Relaxed crystal structures

NaTiOF3 (Ama2), relaxed in r2SCANh:
{"group": "Ama2", "cell": {"a": 5.435, "b": 15.508, "c": 3.768}, "sites": [["Ti", "4b", 0.25, 0.0908, 0.03], ["O", "4b", 0.25, 0.0897, 0.4799], ["F", "4a", 0, 0, -0.023], ["F", "8c", 0.0043, 0.1774, -0.0157], ["Na", "4b", 0.25, 0.8064, 0.4867]]}

KTiOF3 (Ama2), relaxed in r2SCANh:
{"group": "Ama2", "cell": {"a": 7.672, "b": 12.145, "c": 3.868}, "sites": [["Ti", "4a", 0, 0, 0.03], ["O", "4a", 0, 0, 0.4646], ["F", "4b", 0.25, 0.0362, -0.0274], ["F", "8c", -0.0495, 0.1514, -0.0321], ["K", "4b", 0.25, 0.7725, 0.471]]}

Ti3O3F6·H2O (Cmm2), relaxed in r2SCANh:
{"group": "Cmm2", "cell": {"a": 7.52, "b": 13.032, "c": 3.767}, "sites": [["Ti", "2b", 0, 0.5, 0.03], ["Ti", "4c", 0.25, 0.25, 0.0283], ["O", "2b", 0, 0.5, 0.4706], ["O", "4c", 0.25, 0.25, 0.4706], ["F", "4e", 0, 0.21, -0.0233], ["F", "8f", 0.3214, 0.1077, -0.0271], ["O", "2a", 0, 0, 0.4998], ["H", "4e", 0, 0.0577, 0.3419]]}

TiOF2 (P4bm), relaxed in r2SCANh:
{"group": "P4bm", "cell": {"a": 5.412, "c": 3.784}, "sites": [["Ti", "2a", 0, 0, 0.03], ["O", "2a", 0, 0, 0.4686], ["F", "4c", 0.211, 0.711, -0.0297]]}

NaTiOF3 (Cmc21), relaxed in r2SCANh:
{"group": "Cmc2_1", "cell": {"a": 3.866, "b": 15.193, "c": 5.397}, "sites": [["Ti", "4a", 0, 0.0783, 0.25], ["O", "4a", 0, 0.0078, -0.0258], ["F", "4a", 0.5, 0.0915, 0.2452], ["F", "4a", 0, 0.1811, 0.0273], ["F", "4a", 0, 0.1691, 0.5014], ["Na", "4a", 0.5, 0.1969, 0.7724]]}

NaTiOF3 (P21/c), relaxed in r2SCANh:
{"group": "P2_1/c", "cell": {"a": 7.797, "b": 5.283, "c": 7.579, "beta": 102.92}, "sites": [["Na", "4e", 0.1143, 0.2332, 0.3998], ["Ti", "4e", 0.3463, 0.7432, 0.2083], ["O", "4e", 0.4823, 0.0318, 0.7946], ["F", "4e", 0.1405, 0.5202, 0.1837], ["F", "4e", 0.1636, 0.5101, 0.6353], ["F", "4e", 0.3241, 0.6547, 0.9526]]}

NaTiOF3 (P21/c), relaxed in HSEsol:
{"group": "P2_1/c", "cell": {"a": 7.81, "b": 5.302, "c": 7.573, "beta": 103.4}, "sites": [["Na", "4e", 0.11, 0.2376, 0.4005], ["Ti", "4e", 0.3468, 0.7463, 0.2095], ["O", "4e", 0.4888, 0.0208, 0.7902], ["F", "4e", 0.1454, 0.5188, 0.1827], ["F", "4e", 0.1604, 0.5137, 0.6394], ["F", "4e", 0.3241, 0.667, 0.954]]}

LiTiOF3 (Pc), relaxed in r2SCANh:
{"group": "Pc", "cell": {"a": 5.477, "b": 4.675, "c": 5.448, "beta": 113.61}, "sites": [["Ti", "2a", 0.99, 0.781, 0], ["O", "2a", 0.8757, 0.0376, 0.1836], ["F", "2a", 0.1431, 0.461, 0.8478], ["F", "2a", 0.3402, 0.9235, 0.1436], ["F", "2a", 0.6789, 0.5588, 0.8819], ["Li", "2a", 0.5036, 0.7432, 0.5075]]}

MgTiO2F2 (Pc), relaxed in r2SCANh:
{"group": "Pc", "cell": {"a": 5.541, "b": 4.603, "c": 5.468, "beta": 112.94}, "sites": [["Ti", "2a", 0.99, 0.7571, 0.005], ["O", "2a", 0.8501, 0.0438, 0.1303], ["O", "2a", 0.1323, 0.4528, 0.8019], ["F", "2a", 0.3426, 0.9435, 0.1184], ["F", "2a", 0.6452, 0.5579, 0.829], ["Mg", "2a", 0.4953, 0.7495, 0.4743]]}

LiTiOF3 (Pc), relaxed in r2SCANh:
{"group": "Pc", "cell": {"a": 4.991, "b": 4.594, "c": 5.5, "beta": 89.98}, "sites": [["Ti", "2a", 0.27, 0.7814, 0.152], ["O", "2a", 0.397, 0.0096, 0.3802], ["F", "2a", 0.0971, 0.4933, 0.366], ["F", "2a", 0.5606, 0.5269, 0.1142], ["F", "2a", 0.9307, 0.9541, 0.1162], ["Li", "2a", 0.7546, 0.746, 0.8227]]}

LiTiOF3 (P21), relaxed in r2SCANh:
{"group": "P2_1", "cell": {"a": 5.473, "b": 4.674, "c": 5.461, "beta": 113.72}, "sites": [["Ti", "2a", -0.0051, 0.005, 0.7784], ["O", "2a", 0.867, 0.286, 0.9192], ["F", "2a", 0.1284, 0.7008, 0.5811], ["F", "2a", 0.3322, 0.1742, 0.8743], ["F", "2a", 0.6672, 0.8142, 0.6149], ["Li", "2a", 0.5068, -0.0086, 0.2509]]}
